Relaxed surfaces of SnWO4 (Pnna)

Miller indices refer to the conventional cell with roughly a = 5.6 Å, b = 11.7 Å, c = 5.0 Å. A slab's termination, or an adsorbate's site, needn't be the most stable one. Unless it was free, the lattice is the bulk crystal's, which may come from another functional.

A (121) slab (64 O, 16 Sn and 16 W atoms), relaxed in r2SCAN:
96
Lattice="7.5401 0 0 -0.8623 13.9038 0 0 0 27.9455" pbc="T T F"
O 2.267 1.126 7.648
O 5.931 7.961 7.788
O 2.81 6.233 8.262
O 1.86 8.872 8.439
O 4.078 13.334 8.428
O 0.045 0.148 8.768
O 6.018 2.474 8.827
Sn 3.71 4.525 9.004
W 5.976 0.702 9.214
Sn -0.158 4.142 9.247
O 5.61 5.496 9.206
W 2.18 0.845 9.327
W 5.915 7.444 9.402
W 2.084 7.473 9.395
Sn -0.255 10.906 9.377
Sn 3.575 11.507 9.383
O 0.373 6.783 9.455
O 3.812 1.349 9.875
O 4.164 7.758 9.88
O 1.373 12.956 9.92
O 1.141 2.084 10.208
O 6.667 8.973 10.233
O 5.514 11.672 10.439
O 2.756 5.537 10.848
O 6.044 0.406 10.976
O 1.947 8.221 11.18
O 0.787 10.899 11.302
O 7.078 3.965 11.452
O 3.321 12.14 11.543
O 6.21 6.645 11.571
W 1.535 12.538 12.05
O 2.641 0.435 12.248
Sn 0.224 8.956 12.242
W 5.356 12.525 12.187
O -0.435 13.013 12.246
Sn 0.603 2.18 12.29
Sn 4.23 1.972 12.394
O 2.443 3.326 12.424
Sn 3.747 8.716 12.353
O 4.691 4.63 12.62
W 2.665 5.23 12.62
W 6.375 5.297 12.678
O 0.927 5.573 12.939
O 3.397 6.806 13.245
O 5.492 11.092 13.242
O 4.568 13.663 13.357
O 2.149 9.471 13.672
O 1.636 12.012 13.741
O 6.767 3.689 14.204
O 6.253 6.229 14.274
O 3.834 2.038 14.588
O 2.911 4.609 14.704
O 5.005 8.894 14.701
O -0.065 10.128 15.006
W 2.028 10.404 15.267
W 5.738 10.471 15.325
O 3.712 11.07 15.325
O 5.96 12.374 15.521
Sn 4.655 6.984 15.592
Sn 4.173 13.728 15.552
O 6.624 1.362 15.697
O 1.297 2.688 15.7
Sn 0.639 6.745 15.704
Sn 0.26 13.521 15.656
W 3.046 3.176 15.758
W 6.867 3.162 15.895
O 5.081 3.56 16.402
O 2.192 9.056 16.375
O 1.325 11.735 16.493
O 0.076 4.802 16.643
O 6.455 7.48 16.765
O 3.221 1.391 16.97
O 5.647 10.163 17.098
O 2.889 4.029 17.506
O 1.735 6.727 17.712
O -0.278 13.617 17.737
O 7.03 2.745 18.025
O 5.453 0.448 18.071
O 4.239 7.943 18.066
W 2.488 8.257 18.544
O 0.489 8.917 18.49
W 7.085 0.952 18.619
Sn 4.828 4.193 18.563
Sn 1.117 4.794 18.569
W 6.318 8.227 18.551
W 3.288 1.095 18.732
O 2.793 10.205 18.74
Sn 1.02 11.558 18.699
Sn 4.692 11.176 18.942
O 2.385 13.227 19.119
O 1.679 1.649 19.178
O 4.325 2.366 19.517
O 6.542 6.829 19.507
O 5.593 9.468 19.684
O 2.471 7.739 20.158
O 6.998 0.671 20.298

A (100) slab (32 O, 8 Sn and 8 W atoms), relaxed in r2SCAN:
48
Lattice="5.0175 0 0 0 11.7134 0 0 0 24.9107" pbc="T T F"
O 3.287 7.868 6.736
O 2.869 2.899 7.221
O 4.67 10.352 7.231
Sn 1.882 4.894 7.279
O 0.352 3.654 7.991
W 3.87 8.918 7.963
Sn 1.037 11.632 8.291
W 3.876 2.964 8.69
O 4.421 1.219 8.887
O 0.042 8.003 8.936
O 3.05 4.737 9.04
O 2.464 9.475 8.992
O 0.386 10.5 10.026
O 2.351 2.423 10.096
O 2.062 7.186 10.33
O 4.837 3.371 10.558
W 1.246 8.766 10.571
Sn 3.596 5.791 10.889
Sn 3.919 11.676 11.126
W 1.292 2.904 11.472
O 4.884 8.334 11.621
O 2.013 4.564 11.763
O 0.59 1.13 11.883
O 2.345 9.428 11.852
O 2.692 2.287 12.996
O 4.448 10.585 12.965
O 3.024 7.151 13.085
O 0.153 3.381 13.226
W 3.745 8.811 13.375
Sn 1.118 0.039 13.722
Sn 1.441 5.923 13.959
W 3.792 2.949 14.276
O 0.2 8.344 14.29
O 2.975 4.529 14.518
O 4.651 1.215 14.822
O 2.686 9.291 14.752
O 1.988 6.977 15.808
O 2.573 2.24 15.856
O 4.995 3.712 15.912
O 0.617 10.495 15.961
W 1.161 8.75 16.157
Sn 4 0.083 16.557
W 1.167 2.797 16.884
O 4.685 8.061 16.856
O 0.367 1.363 17.616
Sn 3.156 6.821 17.568
O 2.168 8.816 17.627
O 1.75 3.846 18.112

A (001) slab (48 O, 12 Sn and 12 W atoms), relaxed in r2SCAN:
72
Lattice="5.6283 0 0 0 11.7134 0 0 0 29.8029" pbc="T T F"
O 2.114 8.386 7.282
O 5.188 2.602 7.523
O 2.56 2.463 7.665
Sn 4.371 4.548 7.71
O 0.854 4.683 8.026
Sn 4.294 0.786 8.285
W 1.177 2.977 8.604
W 2.104 8.816 8.937
O 2.066 10.589 9.117
O 0.541 1.31 9.381
O 4.673 3.819 9.822
O 0.65 8.169 9.751
O 3.611 8.186 9.798
O 3.423 1.399 10.206
O 1.933 3.54 10.2
O 5.173 10.433 10.48
Sn 1.315 0.025 10.849
W 3.734 2.988 11.12
W 4.825 8.795 11.2
Sn 1.548 5.747 11.317
O 5.091 7.041 11.851
O 3.365 4.623 12.059
O 5.034 2.386 12.225
O 3.517 9.282 12.314
O 0.722 9.234 12.44
O 2.222 2.302 12.487
O 0.603 4.586 12.872
O 2.279 7.051 13.014
Sn 4.344 5.872 13.498
W 0.943 2.874 13.597
W 1.94 8.733 13.715
Sn 4.192 11.712 13.837
O 0.526 1.212 14.374
O 2.291 10.495 14.383
O 4.839 3.443 14.806
O 2.021 3.433 14.936
O 3.608 8.281 14.867
O 0.79 8.27 14.997
O 3.337 1.219 15.42
O 5.102 10.501 15.429
Sn 1.436 0.002 15.966
W 3.688 2.981 16.088
W 4.685 8.84 16.206
Sn 1.285 5.842 16.305
O 3.349 4.662 16.789
O 5.025 7.127 16.931
O 3.407 9.411 17.316
O 4.906 2.48 17.363
O 2.112 2.431 17.489
O 0.594 9.327 17.578
O 2.263 7.09 17.744
O 0.537 4.673 17.952
Sn 4.08 5.967 18.486
W 0.803 2.918 18.603
W 1.894 8.725 18.683
Sn 4.314 11.689 18.953
O 0.455 1.28 19.322
O 3.696 8.173 19.603
O 2.206 10.314 19.597
O 2.017 3.527 20.005
O 0.955 7.894 19.981
O 4.978 3.544 20.052
O 5.088 10.403 20.422
O 3.563 1.124 20.686
W 3.524 2.897 20.866
W 4.452 8.736 21.199
Sn 1.334 10.928 21.518
O 4.775 7.031 21.777
Sn 1.257 7.165 22.093
O 3.068 9.25 22.138
O 0.44 9.112 22.28
O 3.514 3.327 22.52

A (110) slab (48 O, 12 Sn and 12 W atoms), relaxed in r2SCAN:
72
Lattice="5.0175 0 0 0 12.9955 0 0 0 31.6361" pbc="T T F"
O 4.674 5.24 7.323
Sn 0.576 3.415 8.238
O 2.188 4.731 8.223
O 3.081 7.418 8.208
W 3.598 5.728 8.651
O 4.227 0.577 9.053
Sn 3.743 8.991 9.439
O 4.525 4.448 9.782
O 4.933 7.081 9.933
O 2.463 6.056 10.461
W 3.628 0.194 10.619
O 2.842 11.561 10.562
O 2.049 8.709 10.696
O 2.46 1.477 11.061
W 1.226 7.06 11.236
O 0.01 0.174 11.772
O 0.452 2.776 11.954
Sn 3.932 4.208 11.965
Sn 1.446 10.775 12.034
O 0.49 5.713 12.304
O 4.937 8.306 12.352
W 1.266 1.455 12.886
O 2.426 7.384 12.926
O 2.161 12.723 13.1
O 3.037 10.044 13.274
O 2.597 2.382 13.679
W 3.747 8.348 13.707
O 0.136 1.401 14.288
O 4.524 3.991 14.413
Sn 1.067 5.468 14.569
Sn 3.61 12.021 14.569
O 4.489 6.956 14.743
O 0.07 9.52 14.851
W 3.772 2.616 15.423
O 2.564 8.618 15.439
O 3.041 0.896 15.811
O 1.976 11.292 15.825
O 2.454 3.57 16.197
W 1.246 9.572 16.213
O 4.947 2.668 16.785
O 0.529 5.232 16.893
Sn 1.407 0.167 17.067
Sn 3.95 6.72 17.068
O 0.494 8.197 17.223
O 4.881 10.787 17.348
W 1.271 3.84 17.93
O 2.421 9.807 17.957
O 1.981 2.144 18.362
O 2.856 12.46 18.536
O 2.591 4.804 18.71
W 3.752 10.733 18.75
O 0.08 3.882 19.284
O 4.527 6.475 19.332
Sn 3.571 1.413 19.602
Sn 1.085 7.98 19.671
O 4.566 9.412 19.683
O 5.008 12.015 19.864
W 3.791 5.128 20.4
O 2.557 10.711 20.575
O 2.969 3.479 20.94
W 1.389 11.994 21.017
O 2.176 0.627 21.074
O 2.555 6.132 21.175
O 0.085 5.107 21.703
O 0.493 7.74 21.854
Sn 1.275 3.197 22.197
O 0.791 11.611 22.583
W 1.419 6.46 22.985
O 1.936 4.77 23.428
O 2.829 7.457 23.413
Sn 4.441 8.773 23.398
O 0.343 6.948 24.313

A (101) slab (48 O, 12 Sn and 12 W atoms), relaxed in r2SCAN with the first 28 atoms held:
72
Lattice="7.5401 0 0 0 11.7134 0 0 0 25.7004" pbc="T T F"
Sn 4.54 0 10.84
Sn 0.77 5.857 10.84
Sn 0.524 0 11.115
Sn 4.294 5.857 11.115
O 6.849 8.241 11.473
O 3.079 9.329 11.473
O 6.369 1.229 11.718
O 2.599 4.628 11.718
O 4.078 2.385 12.363
O 0.308 3.472 12.363
W 2.376 2.928 12.519
W 6.146 2.928 12.519
O 1.605 1.229 12.833
O 5.375 4.628 12.833
O 3.889 7.085 12.868
O 0.119 10.485 12.868
W 3.119 8.785 13.182
W 6.889 8.785 13.182
O 1.417 8.241 13.338
O 5.187 9.329 13.338
O 6.666 7.085 13.983
O 2.895 10.485 13.983
O 6.185 2.385 14.228
O 2.415 3.472 14.228
Sn 1.201 0 14.585
Sn 4.971 5.857 14.585
Sn 4.725 0 14.861
Sn 0.955 5.857 14.861
Sn 7.463 5.864 7.37
Sn 3.693 11.706 7.37
O 2.22 1.608 7.674
O 5.99 4.249 7.674
O 2.626 8.254 7.695
O 6.396 9.316 7.695
O 4.931 1.247 8.67
O 1.161 4.61 8.67
O 7.466 2.286 8.781
W 5.802 2.895 8.836
W 2.032 2.962 8.836
O 3.696 3.571 8.781
O 7.106 6.983 9.082
O 3.336 10.587 9.082
W 2.68 8.74 9.331
W 6.45 8.83 9.331
O 4.704 8.323 9.58
O 0.934 9.247 9.58
O 2.419 7.043 10.209
O 6.189 10.528 10.209
O 2.008 2.319 10.492
O 5.778 3.538 10.492
O 3.486 8.175 15.208
O 7.256 9.395 15.208
O 3.075 1.186 15.492
O 6.845 4.671 15.492
O 0.79 2.466 16.12
O 4.56 3.39 16.12
W 2.815 2.884 16.37
W 6.585 2.973 16.37
O 5.929 1.126 16.618
O 2.159 4.73 16.618
O 5.569 8.142 16.92
W 3.463 8.819 16.865
W 7.233 8.752 16.865
O 1.799 9.428 16.92
O 0.564 7.104 17.031
O 4.334 10.467 17.031
O 2.869 2.397 18.006
O 6.639 3.459 18.006
O 3.275 7.465 18.027
O 7.045 10.105 18.027
Sn 5.572 0.007 18.331
Sn 1.802 5.849 18.331

A (210) slab (64 O, 16 Sn and 16 W atoms), relaxed in r2SCAN:
96
Lattice="5.0175 0 0 0 24.0935 0 0 0 25.8719" pbc="T T F"
Sn 3.191 5.321 6.726
O 2.211 3.389 7.121
O 4.55 15.647 7.163
O 4.727 4.307 7.67
Sn 0.51 13.713 7.668
O 4.319 10.697 7.947
O 2.072 15.015 8.095
O 0.434 23.224 8.262
O 2.025 5.614 8.444
W 1.21 3.839 8.536
O 2.976 17.623 8.471
W 3.536 15.898 8.605
O 1.913 20.673 8.75
Sn 4.081 0.782 8.937
O 2.963 8.356 8.882
O 0.677 2.176 9.155
W 3.659 9.96 9.352
O 4.424 14.308 9.386
W 1.233 22.143 9.435
O 0.024 16.819 9.904
Sn 3.386 19.131 9.863
O 2.719 3.646 10.029
Sn 1.519 7.26 10.029
O 2.42 11.088 9.997
O 0.223 4.677 10.218
O 2.571 23.085 10.204
O 4.998 9.736 10.546
O 2.57 15.956 10.528
O 0.02 21.65 10.625
O 4.64 0.193 10.952
O 3.057 6.166 11.071
W 3.772 4.5 11.22
O 1.855 18.515 11.226
O 0.518 12.257 11.254
W 1.121 16.65 11.316
Sn 3.929 13.666 11.428
O 2.194 8.985 11.641
Sn 1.128 1.604 11.711
W 1.324 10.746 11.822
O 0.425 15.119 12.012
O 2.914 21.2 12.036
W 3.761 22.78 11.962
O 4.459 2.91 12.122
O 4.802 17.656 12.64
O 4.934 5.434 12.76
O 2.705 11.395 12.762
O 2.374 4.292 12.869
Sn 1.335 19.848 12.919
Sn 3.683 8.19 12.953
O 2.644 23.746 13.003
O 2.312 16.643 13.11
O 0.084 22.604 13.112
O 0.215 10.382 13.232
O 0.559 1.034 13.75
O 2.104 6.838 13.836
W 1.256 5.258 13.91
O 4.593 12.919 13.86
W 3.694 17.292 14.05
Sn 3.889 2.34 14.161
O 2.823 19.053 14.231
Sn 1.089 14.372 14.444
O 3.163 9.523 14.646
W 3.897 11.388 14.556
O 4.5 15.781 14.618
W 1.245 23.538 14.652
O 1.96 21.872 14.801
O 0.377 3.751 14.92
O 4.998 6.388 15.247
O 2.447 12.081 15.343
O 0.019 18.301 15.326
O 2.447 4.953 15.668
O 4.794 23.36 15.654
O 2.299 0.298 15.843
Sn 3.499 20.778 15.843
O 2.597 16.949 15.874
Sn 1.632 8.907 16.009
O 4.993 11.219 15.968
W 3.784 5.895 16.437
O 0.594 13.73 16.486
W 1.358 18.077 16.52
O 4.341 1.768 16.717
Sn 0.936 3.162 16.935
O 2.054 19.681 16.99
O 3.105 7.365 17.122
W 3.808 0.105 17.336
W 1.482 12.14 17.267
O 2.041 10.415 17.401
O 2.992 22.423 17.428
O 4.584 4.814 17.61
O 2.946 13.023 17.777
O 0.699 17.34 17.925
Sn 4.507 14.325 18.204
O 0.29 23.731 18.202
O 0.468 12.39 18.709
O 2.806 0.555 18.751
Sn 1.826 22.717 19.146
